Relaxed structures from a DFT study of Ti on Si's site next to interstitial H in Si3N4 (P63/m)

They can include metastable forms, forms that only their symmetry keeps from distorting, and reference structures, such as a clean host or a free molecule. Many lattices were held, and may come from another functional. Learned potentials proposed many of the starting structures, and made any amorphous part.

A supercell with the defect (1 H, 96 N, 71 Si and 1 Ti atoms, charge -2, net moment 1 μB), relaxed in r2SCAN:
169
Lattice="0 -13.173 0 11.4082 -6.5865 0 -3.8027 6.5865 11.6245" pbc="T T T"
Si 11.169 -17.033 0.726
N 8.629 -15.358 0.718
Si 5.464 -14.717 0.723
Si 10.003 -14.3 0.716
Ti 2.649 -14.109 0.729
N 5.202 -12.984 0.727
H 3.012 -12.369 0.731
N 8.993 -11.186 0.722
N 1.327 -11.086 0.728
Si 7.406 -10.495 0.726
N 7.623 -8.781 0.732
N -0.025 -8.731 0.723
N 4.828 -8.729 0.734
Si 1.582 -8.093 0.728
Si 9.227 -8.11 0.728
Si 6.244 -7.74 0.737
N 1.398 -6.369 0.726
N 9.037 -6.381 0.726
N 5.186 -4.719 0.729
Si 3.623 -3.95 0.726
N 3.985 -2.318 0.722
N 1.003 -2.203 0.728
Si 2.232 -11.668 2.124
N 10.373 -17.552 2.187
Si 7.833 -15.861 2.179
N 6.278 -15.12 2.199
N 9.959 -13.363 2.168
Si 5.175 -12.003 2.183
Si 9.824 -11.634 2.181
N 6.601 -11.003 2.176
N 3.831 -10.933 2.211
Si 4.015 -9.238 2.184
N 10.039 -8.562 2.193
N 2.435 -8.522 2.178
N 6.232 -6.805 2.199
Si 1.38 -5.425 2.182
Si 9.003 -5.431 2.18
Si 6.023 -5.088 2.183
N 0.001 -4.396 2.201
N 2.8 -4.437 2.181
N 7.61 -4.401 2.176
Si 0.246 -2.662 2.163
N 2.209 -13.293 2.486
N 8.633 -15.363 3.629
Si 5.382 -14.687 3.626
Si 10.014 -14.32 3.608
N 5.224 -12.96 3.634
N 8.981 -11.194 3.635
N 1.404 -11.09 3.644
Si -0.191 -10.481 3.632
Si 7.397 -10.501 3.634
N -0.012 -8.757 3.618
N 7.611 -8.786 3.648
N 4.822 -8.74 3.642
Si 1.587 -8.106 3.631
Si 9.209 -8.112 3.636
Si 6.235 -7.746 3.646
N 1.402 -6.38 3.637
N 9.025 -6.384 3.634
N 5.178 -4.617 3.628
Si 3.586 -3.901 3.627
N 1.019 -2.252 3.68
N 3.789 -2.185 3.658
Si 2.362 -1.16 3.725
Si 5.179 -12.016 5.086
Si 2.198 -11.65 5.068
N 3.802 -10.979 5.097
N 6.584 -10.993 5.087
Si 4.007 -9.264 5.082
N 2.432 -8.541 5.087
N -1.437 -6.793 5.052
N 6.2 -6.79 5.093
Si 1.378 -5.438 5.088
Si 8.994 -5.429 5.081
Si -1.603 -5.071 5.092
Si 6.01 -5.066 5.08
N -0.012 -4.415 5.116
N 2.784 -4.42 5.086
N 7.602 -4.398 5.07
Si 0.202 -2.703 5.109
Si 7.807 -2.682 5.07
N -1.377 -1.977 5.099
N 6.223 -1.974 5.08
N -1.015 2.177 5.083
N 2.367 -0.205 5.178
N 8.616 -15.372 6.516
N 5.221 -12.968 6.54
N 1.38 -11.19 6.549
N 8.976 -11.193 6.537
Si -0.207 -10.501 6.536
Si 7.396 -10.496 6.542
N -0.007 -8.782 6.513
N 4.818 -8.763 6.535
N 7.602 -8.777 6.546
Si 1.586 -8.108 6.537
Si 9.197 -8.105 6.545
Si -1.399 -7.749 6.489
Si 6.218 -7.743 6.541
N 1.412 -6.384 6.543
N 9.017 -6.381 6.534
N 5.17 -4.616 6.531
Si 3.583 -3.912 6.538
Si 5.387 -1.521 6.535
N 1.014 -2.198 6.566
N 3.794 -2.197 6.556
Si 2.405 -1.159 6.586
N -1.439 -6.795 7.898
Si 5.192 -12.015 7.993
N 3.805 -10.98 7.994
N 6.586 -10.988 7.993
Si 4.01 -9.263 7.986
N 2.426 -8.557 7.988
N 6.175 -6.791 7.986
Si 1.371 -5.433 7.995
Si -1.61 -5.069 8.015
Si 6.006 -5.069 7.982
N -0.007 -4.399 7.999
N 2.78 -4.415 7.993
N 7.595 -4.412 7.958
Si 0.202 -2.685 8.013
Si 7.806 -2.699 7.972
N -1.372 -1.955 7.997
N 6.225 -1.98 7.98
N 2.396 -0.202 8.025
Si -2.42 1.153 7.989
Si 2.21 1.523 7.996
N -1.014 2.167 7.99
Si 7.413 -10.479 9.445
N -0.01 -8.773 9.413
N 4.832 -8.771 9.429
N 7.594 -8.755 9.449
Si 1.582 -8.102 9.445
Si -1.437 -7.748 9.353
Si 6.214 -7.731 9.441
N 1.421 -6.376 9.446
N 5.178 -4.609 9.434
N -2.404 -4.508 9.438
Si 3.592 -3.916 9.444
N 3.807 -2.201 9.444
Si 5.404 -1.526 9.444
N -2.402 0.208 9.44
N 5.225 0.203 9.442
Si -0.211 2.684 9.449
N -2.784 4.337 9.401
N 1.019 -2.158 9.452
Si -2.215 -1.518 9.45
Si 2.43 -1.161 9.46
N 1.381 1.974 9.454
N -1.581 -6.707 10.593
Si 5.2 -12.018 10.896
N 3.809 -10.987 10.894
N 6.57 -10.963 10.89
Si 4.032 -9.273 10.882
N 2.478 -8.533 10.872
N 6.158 -6.776 10.886
Si 1.371 -5.418 10.896
Si 6.022 -5.047 10.889
N 2.798 -4.418 10.902
N 7.607 -4.395 10.874
N 0.028 -4.347 10.876
Si 0.212 -2.652 10.907
N 6.236 -1.976 10.887
N -1.369 -1.935 10.904
N 2.429 -0.218 10.903
Si -2.422 1.162 10.895
Si 2.222 1.5 10.899
N -1.001 2.149 10.895
Si -3.557 3.926 10.918
Si -1.57 -5.082 10.957

A supercell with the defect (1 H, 48 N, 35 Si and 1 Ti atoms, charge -2, net moment 1 μB), relaxed in r2SCAN:
85
Lattice="3.8027 -6.5865 -5.8122 3.8027 6.5865 -5.8122 7.6055 0 5.8122" pbc="T T T"
N 6.241 -1.959 -9.434
N 6.572 2.2 -9.437
N 9.835 -0.117 -9.141
Si 5.4 -1.527 -7.989
Si 7.408 2.707 -7.986
Si 9.985 -1.168 -7.911
Si 9.808 1.496 -6.565
Si 7.809 -2.678 -6.526
N 6.234 -1.944 -6.525
N 10.01 -0.224 -6.463
Si 5.19 1.164 -6.543
N 6.602 2.159 -6.542
N 5.125 -4.498 -5.077
Si 3.557 -3.862 -5.084
N 8.623 -2.168 -5.071
N 11.42 -2.196 -5.063
N 3.771 -2.147 -5.098
Si 5.379 -1.508 -5.083
Si 13.025 -1.526 -5.084
N 5.208 0.217 -5.087
N 12.842 0.203 -5.088
N 8.985 1.878 -5.087
Si 7.428 2.64 -5.089
N 7.785 4.274 -5.091
N 4.803 4.381 -5.084
Si 10.032 -1.164 -5.046
Si 6.032 -5.079 -3.684
N 11.404 2.162 -3.659
N 7.63 -4.353 -3.6
Si 7.81 -2.659 -3.627
N 6.23 -1.937 -3.633
N 10.007 -0.22 -3.603
Si 12.803 1.149 -3.632
Si 5.179 1.165 -3.63
Si 9.816 1.495 -3.64
N 3.803 2.19 -3.623
N 6.602 2.153 -3.632
Si 4.043 3.921 -3.65
Si 2.348 -1.149 -2.263
N 5.202 -4.506 -2.166
Si 11.219 -3.899 -2.177
N 3.777 -2.155 -2.205
N 8.634 -2.175 -2.183
N 11.402 -2.177 -2.163
Si 5.379 -1.511 -2.179
Si 10.025 -1.154 -2.169
N 5.215 0.216 -2.176
N 12.822 0.203 -2.18
N 8.987 1.982 -2.192
Si 7.397 2.681 -2.186
N 7.603 4.395 -2.162
Si 9.2 5.064 -2.183
N 4.823 4.356 -2.146
N 2.16 -0.123 -1.017
N 6.283 -1.93 -0.751
N 11.411 2.188 -0.751
Si 8.993 -5.434 -0.73
N 7.604 -4.409 -0.731
N 10.372 -4.385 -0.734
Si 7.825 -2.699 -0.746
N 9.962 -0.187 -0.746
Si 5.177 1.168 -0.727
Si 2.223 1.499 -0.659
Si 9.823 1.541 -0.732
N 3.82 2.217 -0.732
N 6.605 2.162 -0.721
Si 11.651 3.921 -0.705
N 10.037 4.611 -0.737
N 8.626 -2.209 0.708
Si 5.465 -1.543 0.723
Si 9.989 -1.131 0.692
Ti 2.643 -0.937 0.727
N 5.202 0.19 0.731
H 3.004 0.797 0.726
N 8.998 2 0.72
Si 7.411 2.675 0.729
N 9.932 -0.188 2.102
Si 7.827 -2.716 2.172
N 6.28 -1.953 2.191
Si 5.181 1.171 2.186
Si 9.811 1.542 2.206
N 6.604 2.169 2.178
N 8.636 -2.267 3.601
N 5.232 0.207 3.63
N 9.013 2.091 3.632

A supercell with the defect (1 H, 48 N, 35 Si and 1 Ti atoms, charge -2, net moment 1 μB), relaxed in HSE06:
85
Lattice="3.8027 -6.5865 -5.8122 3.8027 6.5865 -5.8122 7.6055 0 5.8122" pbc="T T T"
N 6.24 -1.961 -9.433
N 6.569 2.201 -9.437
N 9.847 -0.115 -9.138
Si 5.4 -1.529 -7.988
Si 7.406 2.708 -7.986
Si 9.988 -1.166 -7.908
Si 9.807 1.497 -6.565
Si 7.811 -2.677 -6.526
N 6.235 -1.944 -6.525
N 10.01 -0.223 -6.46
Si 5.189 1.163 -6.543
N 6.602 2.159 -6.542
N 5.124 -4.501 -5.078
Si 3.555 -3.862 -5.084
N 8.624 -2.167 -5.07
N 11.419 -2.196 -5.059
N 3.771 -2.147 -5.098
Si 5.38 -1.51 -5.084
Si 13.025 -1.528 -5.083
N 5.209 0.216 -5.087
N 12.842 0.201 -5.088
N 8.983 1.878 -5.087
Si 7.427 2.642 -5.089
N 7.782 4.277 -5.089
N 4.799 4.381 -5.084
Si 10.033 -1.163 -5.043
Si 6.032 -5.077 -3.683
N 11.404 2.163 -3.661
N 7.631 -4.352 -3.601
N 10.405 -4.419 -3.634
Si 7.812 -2.659 -3.627
N 6.232 -1.937 -3.634
N 10.007 -0.218 -3.602
Si 12.801 1.148 -3.632
Si 5.178 1.164 -3.63
Si 9.815 1.497 -3.64
N 3.803 2.189 -3.624
N 6.602 2.154 -3.631
Si 4.042 3.919 -3.65
Si 2.352 -1.146 -2.266
N 5.2 -4.507 -2.167
Si 11.216 -3.899 -2.177
N 3.778 -2.155 -2.208
N 8.636 -2.174 -2.183
N 11.401 -2.178 -2.16
Si 5.38 -1.513 -2.18
Si 10.026 -1.152 -2.168
N 5.217 0.214 -2.176
N 12.822 0.202 -2.18
N 8.985 1.983 -2.192
Si 7.394 2.682 -2.185
N 7.603 4.394 -2.156
Si 9.201 5.062 -2.182
N 4.824 4.359 -2.147
N 2.172 -0.121 -1.02
N 6.283 -1.932 -0.751
N 11.411 2.187 -0.754
Si 8.991 -5.435 -0.731
N 7.604 -4.41 -0.733
N 10.369 -4.385 -0.734
Si 7.827 -2.7 -0.747
N 9.961 -0.185 -0.746
Si 5.176 1.167 -0.727
Si 2.223 1.502 -0.661
Si 9.822 1.543 -0.733
N 3.82 2.218 -0.734
N 6.604 2.161 -0.72
Si 11.65 3.92 -0.705
N 10.036 4.609 -0.736
N 8.627 -2.209 0.707
Si 5.465 -1.547 0.723
Si 9.99 -1.131 0.691
Ti 2.634 -0.935 0.727
N 5.203 0.187 0.73
H 3.01 0.801 0.726
N 8.997 2.001 0.72
Si 7.408 2.676 0.73
N 9.933 -0.187 2.1
Si 7.828 -2.715 2.172
N 6.28 -1.955 2.192
Si 5.179 1.169 2.185
Si 9.81 1.543 2.205
N 8.636 -2.262 3.602
N 5.234 0.205 3.63
N 9.009 2.089 3.632

A supercell with the defect (1 H, 48 N, 35 Si and 1 Ti atoms, charge -2, net moment 1 μB), relaxed in PBEsol:
85
Lattice="3.8027 -6.5865 -5.8122 3.8027 6.5865 -5.8122 7.6055 0 5.8122" pbc="T T T"
N 6.26 -1.967 -9.437
N 6.559 2.192 -9.438
N 9.822 -0.11 -9.156
Si 5.41 -1.547 -7.991
Si 7.387 2.71 -7.986
Si 9.996 -1.161 -7.916
Si 9.8 1.51 -6.568
Si 7.825 -2.683 -6.526
N 6.247 -1.952 -6.525
N 10.015 -0.211 -6.468
Si 5.179 1.147 -6.543
N 6.589 2.15 -6.543
N 5.121 -4.479 -5.077
Si 3.539 -3.859 -5.084
N 8.64 -2.171 -5.072
N 11.422 -2.197 -5.063
N 3.77 -2.146 -5.097
Si 5.386 -1.527 -5.083
Si 13.034 -1.543 -5.086
N 5.201 0.201 -5.087
N 12.836 0.187 -5.089
N 8.971 1.887 -5.09
Si 7.405 2.641 -5.089
N 7.772 4.277 -5.091
N 4.848 4.397 -5.085
Si 10.042 -1.153 -5.048
Si 6.021 -5.06 -3.681
N 11.402 2.159 -3.663
Si 4.071 3.922 -3.655
N 7.627 -4.355 -3.596
N 10.394 -4.426 -3.634
Si 7.825 -2.66 -3.626
N 6.241 -1.945 -3.631
N 10.01 -0.207 -3.605
Si 5.168 1.149 -3.63
Si 12.792 1.133 -3.633
Si 9.807 1.509 -3.642
N 6.59 2.145 -3.631
N 3.807 2.195 -3.628
Si 2.354 -1.138 -2.258
N 5.194 -4.488 -2.17
Si 11.202 -3.898 -2.178
N 3.773 -2.154 -2.205
N 8.65 -2.174 -2.182
N 11.403 -2.178 -2.163
Si 5.382 -1.529 -2.175
Si 10.035 -1.14 -2.167
N 5.205 0.2 -2.176
N 12.815 0.186 -2.181
N 8.979 1.995 -2.192
Si 7.379 2.682 -2.184
N 7.604 4.394 -2.16
Si 9.209 5.048 -2.184
N 4.844 4.348 -2.146
N 2.133 -0.121 -0.999
Si 8.981 -5.448 -0.73
N 7.602 -4.409 -0.731
N 10.359 -4.39 -0.734
Si 7.841 -2.702 -0.746
N 6.293 -1.936 -0.748
N 9.966 -0.17 -0.745
Si 5.164 1.152 -0.727
Si 2.21 1.514 -0.662
Si 9.819 1.561 -0.731
N 3.816 2.212 -0.736
N 6.592 2.152 -0.72
N 11.415 2.193 -0.748
Si 11.678 3.923 -0.703
N 10.054 4.601 -0.737
N 8.643 -2.208 0.708
Si 5.465 -1.556 0.724
Si 9.998 -1.116 0.694
Ti 2.67 -0.914 0.728
N 5.182 0.176 0.733
H 3.023 0.812 0.726
N 8.992 2.013 0.722
Si 7.394 2.676 0.729
N 9.934 -0.172 2.109
Si 7.843 -2.722 2.169
N 6.29 -1.961 2.19
Si 5.167 1.157 2.188
Si 9.808 1.561 2.207
N 8.656 -2.275 3.599
N 5.227 0.192 3.631
N 9.008 2.109 3.636

A supercell with the defect (1 H, 48 N, 35 Si and 1 Ti atoms, charge -2, net moment 1 μB), relaxed in RPBE:
85
Lattice="3.8027 -6.5865 -5.8122 3.8027 6.5865 -5.8122 7.6055 0 5.8122" pbc="T T T"
N 6.262 -1.962 -9.437
N 6.566 2.19 -9.437
N 9.783 -0.111 -9.155
Si 5.412 -1.544 -7.991
Si 7.39 2.713 -7.984
Si 9.989 -1.159 -7.919
Si 9.8 1.509 -6.568
Si 7.823 -2.685 -6.526
N 6.25 -1.946 -6.525
N 10.01 -0.213 -6.47
Si 5.182 1.148 -6.543
N 6.595 2.147 -6.543
N 5.125 -4.473 -5.077
Si 3.542 -3.858 -5.083
N 8.637 -2.171 -5.072
N 11.423 -2.196 -5.065
N 3.77 -2.143 -5.095
Si 5.388 -1.524 -5.083
Si 13.036 -1.539 -5.086
N 5.206 0.203 -5.087
N 12.844 0.19 -5.089
N 8.972 1.878 -5.09
Si 7.411 2.637 -5.089
N 7.782 4.272 -5.09
N 4.841 4.384 -5.085
Si 10.04 -1.154 -5.049
Si 6.02 -5.062 -3.682
N 11.403 2.157 -3.664
Si 4.067 3.919 -3.654
N 7.628 -4.357 -3.594
Si 7.823 -2.661 -3.626
N 6.242 -1.939 -3.63
N 10.005 -0.21 -3.605
Si 5.171 1.15 -3.63
Si 12.797 1.135 -3.633
Si 9.808 1.505 -3.641
N 6.594 2.142 -3.631
N 3.806 2.19 -3.628
Si 2.344 -1.135 -2.255
N 5.198 -4.48 -2.169
Si 11.207 -3.898 -2.177
N 8.648 -2.174 -2.183
N 11.404 -2.177 -2.162
N 3.77 -2.147 -2.197
Si 5.383 -1.526 -2.174
Si 10.033 -1.142 -2.167
N 5.209 0.202 -2.175
N 12.821 0.187 -2.181
N 8.979 1.994 -2.193
Si 7.382 2.683 -2.186
N 12.459 4.304 -2.213
N 7.603 4.399 -2.167
Si 9.21 5.051 -2.184
N 4.843 4.343 -2.146
N 2.085 -0.121 -0.999
N 11.414 2.187 -0.751
Si 8.986 -5.446 -0.73
N 7.603 -4.41 -0.729
N 10.365 -4.393 -0.734
Si 7.841 -2.701 -0.746
N 6.298 -1.929 -0.749
N 9.956 -0.173 -0.745
Si 5.17 1.153 -0.726
Si 2.21 1.51 -0.658
Si 9.818 1.557 -0.732
N 3.817 2.209 -0.738
N 6.598 2.151 -0.721
Si 11.673 3.919 -0.704
N 10.055 4.605 -0.738
N 8.641 -2.209 0.709
Si 5.472 -1.555 0.724
Si 9.994 -1.117 0.696
Ti 2.662 -0.919 0.726
N 5.196 0.178 0.734
H 3.014 0.811 0.724
N 8.993 2.011 0.721
Si 7.398 2.675 0.729
N 9.924 -0.173 2.11
Si 7.842 -2.724 2.169
N 6.296 -1.955 2.192
Si 5.174 1.159 2.188
Si 9.807 1.559 2.207
N 6.598 2.158 2.179
N 5.23 0.194 3.631
N 9.014 2.115 3.635
